Relaxed structures: amorphous Si64B24Al7P5 oxide

A learned potential made each cell by melting and quenching, and DFT then relaxed it at 0 K.

A cell of the glass, with its volume free (Al2B8O64P2Si22), relaxed in r2SCAN+rVV10:
98
Lattice="10.9571 0 0 0 10.9571 0 0 0 10.9571" pbc="T T T"
Si 2.052 3.727 0
O 6.422 7.578 0.029
O 0.519 9.663 0.081
O 4.471 1.435 0.192
O 6.817 4.699 0.283
O 10.874 7.291 0.508
O 4.333 9.509 0.517
P 1.103 8.324 0.619
O 9.319 5.296 0.854
Al 5.671 8.678 1.142
Al 4.08 0.075 1.194
O 6.919 10 1.323
Si 8.73 2.409 1.393
O 2.324 0.389 1.538
O 8.703 0.752 1.513
O 2.288 3.361 1.579
Si 10.244 6.329 1.652
Si 6.44 4.283 1.82
O 10.175 2.807 2.007
O 4.916 3.779 1.952
O 1.635 8.44 1.969
O 7.465 3.038 2.181
P 7.867 10.64 2.267
B 1.632 0.818 2.463
O 0.364 5.567 2.58
Si 3.456 3.703 2.651
O 9.367 7.18 2.669
O 5.513 7.902 2.671
O 4.698 0.164 2.828
O 6.75 5.498 2.828
O 8.824 9.614 2.878
O 0.809 1.226 3.352
O 7.22 0.425 3.451
Si 10.827 2.585 3.457
O 3.268 5.078 3.503
Si 6.222 6.841 3.595
O 3.359 2.489 3.735
Si 8.866 8.197 3.771
B 0.357 5.092 3.857
O 0.776 3.776 4.019
Si 5.669 0.271 4.057
O 7.484 7.604 4.322
O 9.6 2.421 4.471
O 5.235 6.325 4.771
O 9.798 0.16 4.935
O 10.837 5.754 4.936
O 5.468 1.589 4.975
Si 3.959 5.382 4.956
O 9.829 8.525 5.017
O 5.786 9.954 5.045
B 9.241 1.358 5.239
Si 4.11 2.436 5.186
O 4.437 3.962 5.604
O 3.606 9.238 5.621
O 1.008 9.951 5.703
B 4.974 9.131 5.77
Si 10.356 9.858 5.772
O 2.874 6.054 5.92
O 8.391 1.54 6.257
O 3.178 1.701 6.267
B 10.601 5.45 6.271
Si 2.293 9.423 6.544
O 5.532 8.234 6.618
O 9.411 4.916 6.655
O 0.59 5.721 7.211
O 7.313 6.234 7.24
Si 2.034 6.469 7.221
O 1.793 8.058 7.228
O 9.771 9.958 7.274
Si 8.193 4.951 7.726
Si 6.543 7.611 7.706
O 2.651 10.498 7.69
Si 2.865 1.142 7.754
Si 8.433 1.999 7.8
O 7.58 3.411 7.829
O 1.464 1.8 8.211
O 7.55 8.825 8.15
O 9.925 2.425 8.306
Si 8.611 10.011 8.426
O 8.001 0.589 8.545
O 2.804 6.093 8.575
O 4.062 1.435 8.788
O 5.554 7.071 8.848
Si 0.234 2.005 9.225
O 8.628 5.234 9.276
O 9.43 9.675 9.804
O 10.819 0.649 10.004
B 3.989 2.01 10.051
O 3.312 3.228 10.093
Si 2.829 6.449 10.147
B 5.483 7.037 10.207
B 10.552 10.301 10.251
O 0.684 3.084 10.357
O 2.048 7.868 10.417
Si 8.361 4.601 10.721
O 4.316 6.485 10.744
O 8.699 2.975 10.831
O 1.951 5.33 10.91

A cell of the glass, with its volume free (Al3B8O63PSi22), relaxed in r2SCAN+rVV10:
97
Lattice="11.1173 0 0 0 11.1173 0 0 0 11.1173" pbc="T T T"
O 3.141 0.479 0.01
O 2.882 4.621 0.118
Si 4.547 1.22 0.214
Si 7.76 4.918 0.218
Si 1.591 5.489 0.556
O 4.74 6.908 0.727
O 3.307 9.178 0.781
O 9.708 10.876 0.763
O 2.091 6.924 1.047
Si 3.479 7.683 1.35
O 4.84 1.603 1.744
O 0.854 4.684 1.731
O 8.007 4.989 1.83
O 7.459 0.996 2.133
Al 8.863 11.081 2.237
Si 6.151 1.634 2.739
B 0.126 4.925 2.84
O 8.055 7.124 2.837
B 8.175 5.763 2.911
O 3.748 7.67 2.93
O 8.477 9.47 2.89
O 6.31 3.193 3.268
O 9.935 0.733 3.381
O 10.679 3.798 3.431
O 11.021 6.168 3.356
B 8.545 8.274 3.396
O 5.642 0.809 4.042
O 4.528 9.893 4.026
O 8.532 5.172 4.136
B 4.513 0.098 4.309
Si 3.9 8.451 4.317
Si 9.553 3.963 4.563
O 4.064 3.316 4.674
Si 5.666 3.64 4.687
O 9.236 8.072 4.711
O 3.419 0.714 4.862
Si 9.662 1.001 4.904
Al 10.464 6.646 4.914
O 5.87 5.217 5.047
O 2.461 8.542 4.997
O 9.039 2.547 5.093
O 4.933 7.656 5.277
O 0.084 9.62 5.372
O 8.818 10.799 5.489
Si 3.376 2.17 5.593
Si 9.639 9.429 5.731
O 6.381 2.77 5.848
O 10.328 4.953 5.752
O 10.919 0.998 5.913
O 1.848 2.534 5.9
Si 1.236 8.654 6.012
Si 5.27 6.309 6.078
O 0.471 7.227 6.078
O 3.854 5.647 6.617
Si 0.719 1.88 6.846
O 5.959 0.307 6.955
O 4.157 2.142 7.023
Si 5.781 1.917 7.085
Si 11.097 4.674 7.225
O 1.572 4.997 7.229
O 9.443 8.806 7.192
O 3.909 10.178 7.183
O 6.259 6.671 7.318
B 5.273 10.299 7.314
O 10.94 3.099 7.444
O 1.72 9.266 7.424
O 6.012 9.236 7.697
P 2.888 5.602 7.837
B 2.892 9.703 7.981
O 1.283 1.105 8.147
O 10.211 5.449 8.281
O 6.49 2.501 8.374
Si 6.395 7.878 8.435
O 2.717 6.855 8.555
O 3.503 4.428 8.683
Si 9.356 8.719 8.816
O 7.872 8.101 9.053
O 3.064 9.744 9.325
B 1.049 1.659 9.404
O 9.806 10.151 9.397
O 10.321 7.655 9.562
O 5.412 7.58 9.682
O 1.827 2.708 9.811
Si 10.319 6.061 9.78
Al 6.403 2.359 10.045
Si 3.131 3.596 10.036
O 0.051 1.202 10.186
O 0.607 5.602 10.406
O 4.445 2.702 10.453
O 5.9 0.768 10.599
Si 10.657 10.823 10.633
O 9.128 5.473 10.67
O 6.579 5.883 10.825
B 5.578 6.798 10.789
Si 2.56 10.094 10.805
O 7.385 3.419 10.941
O 0.954 10.036 10.916

A cell of the glass, with its volume free (Al2B8O64P2Si22), relaxed in r2SCAN+rVV10:
98
Lattice="11.5801 0 0 0 11.5801 0 0 0 11.5801" pbc="T T T"
O 6.959 3.321 0.043
O 2.197 1.934 0.139
O 8.354 1.14 0.187
O 0.616 4.301 0.453
Si 8.372 2.708 0.606
O 3.456 0.106 0.817
O 3.953 9.121 0.769
B 2.383 0.951 1.011
O 9.203 8.328 1.103
Si 4.298 7.627 1.218
B 0.803 4.876 1.586
Si 3.887 10.422 1.709
O 2.989 6.87 1.893
O 1.559 0.781 2.114
O 0.018 5.796 2.237
B 8.713 7.635 2.162
O 8.294 2.794 2.257
O 2.052 4.617 2.317
O 9.068 6.326 2.386
O 5.359 7.649 2.398
O 5.255 10.756 2.493
O 6.351 1.224 2.688
O 2.749 10.116 2.831
P 2.832 5.75 2.948
O 7.82 8.236 3.022
B 5.513 0.318 3.224
Si 10.322 5.724 3.202
O 4.195 5.192 3.335
Si 1.703 11.278 3.309
Si 7.244 2.378 3.409
Si 6.417 7.754 3.603
O 0.346 10.515 3.69
O 6.291 3.654 3.789
O 10.211 4.258 3.974
O 2.042 6.365 4.119
Si 5.531 4.945 4.321
O 6.433 6.271 4.253
O 4.936 0.584 4.44
O 2.333 0.372 4.639
O 10.38 6.499 4.672
O 5.853 8.819 4.689
O 7.778 1.718 4.799
B 2.198 7.589 4.827
O 1.143 8.389 5.011
Si 0.104 9.646 5.041
O 3.473 7.791 5.255
O 10.068 9.467 5.25
Si 3.721 0.204 5.442
Si 10.029 5.059 5.43
Si 4.621 8.825 5.722
O 4.855 4.796 5.767
O 8.461 4.838 5.836
O 3.983 10.261 5.956
O 9.475 0.395 6.291
Si 8.106 1.25 6.324
O 0.23 10.571 6.407
Si 10.146 10.524 6.569
O 3.658 1.14 6.735
O 10.9 4.734 6.751
O 6.983 0.287 7.068
B 5.174 4.763 7.098
O 5.23 8.232 7.129
O 8.191 2.586 7.223
Si 7.992 4.195 7.26
O 6.448 4.567 7.526
O 7.707 7.771 7.519
O 10.4 6.991 7.89
O 9.573 9.861 7.884
O 4.181 4.914 8.022
P 6.42 8.257 8.107
Si 10.422 5.421 8.216
Si 3.919 1.145 8.336
Al 9.309 8.215 8.348
O 8.873 4.849 8.425
Si 6.513 11.329 8.532
O 6.622 9.676 8.642
O 4.755 2.485 8.677
O 4.918 11.503 8.699
O 2.553 1.121 9.19
O 5.931 7.347 9.242
Si 4.189 3.882 9.291
O 11.207 4.998 9.511
O 7.362 0.366 9.74
O 2.699 3.655 9.835
O 0.309 2.404 10.008
O 8.984 8.197 10.034
Si 1.874 2.271 10.161
O 5.189 4.344 10.449
Al 11.108 3.792 10.75
Si 6.208 6.99 10.825
B 8.015 0.129 10.947
B 6.429 4.394 11.02
O 7.051 5.635 11.033
O 8.331 10.444 11.331
Si 8.415 8.846 11.357
O 4.745 6.802 11.509
O 6.879 8.261 11.533
O 9.622 3.453 11.578

A cell of the glass, with its volume free (Al3B9O67P2Si22), relaxed in r2SCAN+rVV10:
103
Lattice="11.3719 0 0 0 11.3719 0 0 0 11.3719" pbc="T T T"
O 2.177 4.722 0.322
O 5.256 4.852 0.287
O 9.031 4.443 0.384
B 2.796 10.723 0.423
O 9.35 1.495 0.635
O 6.868 2.442 0.766
O 7.739 10.215 1.041
Al 9.095 11.246 1.22
Si 6.631 9.132 1.344
O 10.575 10.438 1.332
O 10.065 8.106 1.383
Si 8.217 2.188 1.529
B 4.887 4.789 1.647
B 10.895 9.192 1.673
O 3.251 10.796 1.683
O 7.357 7.742 1.788
Si 9.453 4.563 1.929
Si 2.32 5.26 1.851
O 3.883 5.618 2.045
O 11.048 4.241 2.096
Si 8.878 7.555 2.322
O 0.71 9.003 2.321
O 1.509 6.544 2.384
O 5.466 9.531 2.408
O 5.45 3.898 2.503
O 8.134 0.828 2.582
O 8.627 3.354 2.606
O 9.107 5.977 2.569
O 1.954 4.006 2.855
Si 3.952 9.895 2.856
O 3.125 8.523 3.11
Si 1.602 7.975 3.161
P 0.504 3.558 3.252
O 0.327 2.133 3.45
O 6.198 2.009 3.699
B 5.425 3.141 3.655
O 9.027 8.399 3.71
Si 7.354 0.948 4.003
O 3.891 10.794 4.194
O 0.123 4.472 4.489
O 6.869 10.887 4.528
O 1.089 7.91 4.703
O 4.685 3.459 4.757
O 8.417 1.359 5.119
O 8.149 6.46 5.181
Si 8.766 7.948 5.239
O 8.015 3.855 5.545
Si 4.095 11.15 5.76
O 4.469 1.344 5.888
B 4.549 2.713 5.923
O 7.625 8.835 5.943
Si 11.073 4.128 6.041
O 10.167 7.967 6.04
Si 6.838 10.226 6.019
Si 8.788 2.534 6.111
O 10.403 2.671 6.108
Si 8.359 5.279 6.238
Si 0.406 8.026 6.176
O 5.254 10.162 6.353
O 9.966 5.192 6.567
O 2.777 10.823 6.624
O 1.011 4.211 6.946
O 3.333 5.41 7.013
O 0.656 9.435 6.957
O 4.548 3.342 7.132
O 1.053 6.847 7.092
O 7.556 11.057 7.203
Si 1.811 5.493 7.548
O 7.421 5.544 7.508
O 8.315 2.362 7.628
B 4.203 4.556 7.7
Si 1.769 10.287 7.743
O 1.205 0.105 8.713
Si 7.191 0.069 8.73
O 2.474 9.094 8.719
O 5.83 0.901 8.752
O 3.515 0.993 8.937
B 8.789 2.1 8.891
O 4.585 4.847 8.949
O 1.865 5.24 9.145
Si 7.481 5.473 9.133
O 4.787 9.459 9.339
O 8.401 0.901 9.431
B 4.739 1.465 9.364
O 9.638 2.947 9.517
O 9.081 5.619 9.472
O 7.042 10.076 9.616
Si 2.092 1.109 9.697
O 7.106 4.011 9.717
O 6.509 6.592 9.771
P 3.475 8.8 9.842
O 1.614 2.647 9.937
O 3.688 7.33 10.111
B 5.973 9.435 10.106
Al 4.923 6.007 10.173
Si 1.419 4.231 10.329
Si 9.715 4.366 10.281
O 4.787 2.341 10.364
O 11.262 4.585 10.579
Al 6.072 3.338 10.921
O 2.976 9.463 11.136
O 2.221 0.387 11.156
O 5.836 8.851 11.314

A cell of the glass, with its volume free (Al2B8O64P2Si22), relaxed in r2SCAN+rVV10:
98
Lattice="11.4673 0 0 0 11.4673 0 0 0 11.4673" pbc="T T T"
Si 4.959 0.478 0.124
O 9.581 6.016 0.138
Si 9.566 7.645 0.052
O 6.522 0.68 0.512
B 3.919 6.016 0.736
O 7.438 4.756 0.905
O 4.768 4.934 1.014
O 9.048 1.134 1.094
Si 8.97 5.09 1.322
O 4.055 0.023 1.356
O 9.722 3.672 1.559
O 3.202 6.672 1.644
O 9.714 8.207 1.56
Si 6.14 5.056 1.837
Si 9.425 2.215 2.227
O 1.846 1.192 2.434
O 6.336 6.587 2.382
Si 3.103 0.172 2.635
O 9.042 5.954 2.707
O 10.748 1.666 2.955
O 6.203 3.971 3.017
Si 9.419 7.513 3.003
O 2.488 10.187 2.951
B 3.109 6.43 3.089
O 8.208 2.27 3.289
O 2.279 5.226 3.306
B 5.426 6.991 3.33
Si 0.775 1.748 3.511
O 4.416 6.16 3.676
O 2.484 7.588 3.716
O 4.023 0.754 3.827
O 8.362 8.418 3.789
O 1.052 3.285 3.915
O 10.804 7.468 3.886
O 5.563 8.231 3.868
Si 7.064 3.117 4.057
Si 2.487 9.103 4.148
O 3.517 3.292 4.341
P 2.221 4.213 4.445
Si 4.372 1.981 4.807
O 5.972 2.204 4.807
O 0.921 0.877 4.877
Al 7.947 9.651 4.873
O 1.059 9.29 4.97
O 7.818 4.083 5.113
O 3.7 9.58 5.139
Si 11.323 8.247 5.167
Si 5.16 8.888 5.292
O 8.946 10.998 5.322
O 6.415 9.851 5.58
B 8.993 4.285 5.735
O 1.946 4.677 5.808
O 9.563 5.477 5.904
O 10.093 9.06 5.875
B 9.989 10.467 5.974
O 3.975 1.588 6.305
O 9.645 3.1 6.267
Si 0.695 0.625 6.445
O 0.373 7.199 6.396
O 5.027 7.814 6.506
O 10.912 11.136 6.706
O 2.024 0.054 7.14
Al 10.691 5.923 7.123
O 0.28 2.058 7.183
O 2.493 7.951 7.179
B 1.19 7.983 7.363
Si 3.498 0.647 7.503
P 10.607 3.027 7.479
Si 3.99 7.649 7.725
O 11.176 4.376 7.825
O 4.609 10.983 7.837
O 3.973 6.149 8.272
O 0.526 8.672 8.308
O 10.091 6.87 8.399
O 9.814 2.431 8.675
O 9.385 9.403 8.747
O 3.277 1.585 8.795
O 7.817 3.757 8.792
O 4.37 8.656 8.935
O 5.672 2.764 8.971
Si 10.548 8.278 8.987
O 6.755 9.741 9.007
B 6.465 3.878 9.116
Si 5.159 10.056 9.061
B 8.556 2.714 9.252
O 5.953 5.064 9.544
Si 4.188 2.579 9.661
Si 4.346 5.43 9.658
O 3.52 4.035 9.773
Si 8.149 9.555 9.807
O 8.13 1.952 10.269
O 4.842 10.811 10.447
O 10.792 8.161 10.591
O 8.434 10.859 10.708
O 8.213 8.246 10.792
O 3.909 6.393 10.871
O 4.393 1.91 11.107
Si 8.023 0.782 11.383

A cell of the glass, with its volume free (Al2B8O64P2Si22), relaxed in r2SCAN+rVV10:
98
Lattice="11.0764 0 0 0 11.0764 0 0 0 11.0764" pbc="T T T"
O 5.131 5.5 0.05
O 8.883 8.728 0.153
O 3.397 3.526 0.271
O 9.696 4.225 0.359
O 9.68 1.8 0.552
O 0.182 7.628 0.64
O 2.036 1.391 0.729
O 4.606 8.712 0.766
O 7.994 0.03 0.928
B 3.351 9.242 0.917
B 10.092 3.11 0.97
Si 2.935 2.535 1.462
P 8.86 1.056 1.636
O 2.681 8.91 2.035
O 10.807 3.101 2.09
O 0.792 5.521 2.119
Si 11.074 6.921 2.093
O 4.251 1.929 2.168
O 7.981 2.139 2.234
O 9.473 6.742 2.258
O 2.185 3.376 2.607
O 9.634 0.328 2.715
Si 0.762 4.098 2.894
O 8.186 4.631 3.023
O 6.923 6.865 3.003
O 0.61 7.873 3.238
O 0.851 10.46 3.162
O 5.96 0.409 3.287
Si 8.382 6.207 3.327
Si 1.673 9.09 3.257
Si 5.164 1.795 3.483
Si 7.806 3.172 3.547
O 5.863 9.177 3.569
O 6.206 3.029 3.706
Si 10.782 0.178 3.953
B 6.298 10.376 4.009
Si 5.93 7.625 4.059
O 4.349 7.171 4.205
O 0.229 1.565 4.442
O 0.248 4.218 4.39
O 2.558 9.105 4.608
O 8.758 2.723 4.727
O 9.045 6.468 4.777
O 4.338 1.772 4.878
O 7.103 10.469 5.106
Al 10.468 2.889 5.167
O 10.092 10.449 5.176
Si 3.302 7.821 5.262
O 6.577 7.351 5.452
O 2.097 6.781 5.607
B 7.335 0.29 6.111
Si 5.044 2.072 6.312
Si 9.624 6.656 6.278
O 11.006 7.554 6.277
O 6.402 1.217 6.495
O 5.401 3.654 6.501
B 1.135 7.013 6.527
B 9.744 10.776 6.474
O 10.239 5.23 6.747
O 3.91 8.269 6.684
O 8.523 0.233 6.78
O 10.61 2.707 6.902
Al 6.828 7.334 7.125
O 8.543 7.166 7.321
O 3.275 4.978 7.353
O 3.951 1.78 7.457
O 10.646 10.579 7.496
Si 4.943 4.689 7.64
O 5.812 6.006 7.748
O 6.284 8.911 7.652
Si 10.54 4.028 7.756
Si 4.709 9.066 7.849
O 1.469 6.651 7.891
O 4.139 10.568 7.877
B 3.678 0.712 8.25
P 2.146 5.342 8.328
O 1.025 4.291 8.407
O 9.428 4.066 8.926
O 4.814 3.942 9.09
Si 10.536 10.35 9.09
O 4.435 8.401 9.317
O 2.955 0.968 9.374
O 10.744 8.762 9.393
O 9.034 10.753 9.617
O 2.781 5.48 9.728
O 0.58 0.076 9.956
O 9.633 6.441 10.038
Si 8.992 4.978 10.189
Si 4.068 4.569 10.374
O 6.552 9.8 10.381
O 7.396 5.053 10.467
Si 5.515 8.54 10.519
Si 2.067 0.332 10.561
O 6.543 7.276 10.57
Si 10.123 7.872 10.59
B 6.375 5.939 10.712
Si 8.099 10.046 10.726
O 2.782 10.053 11.052
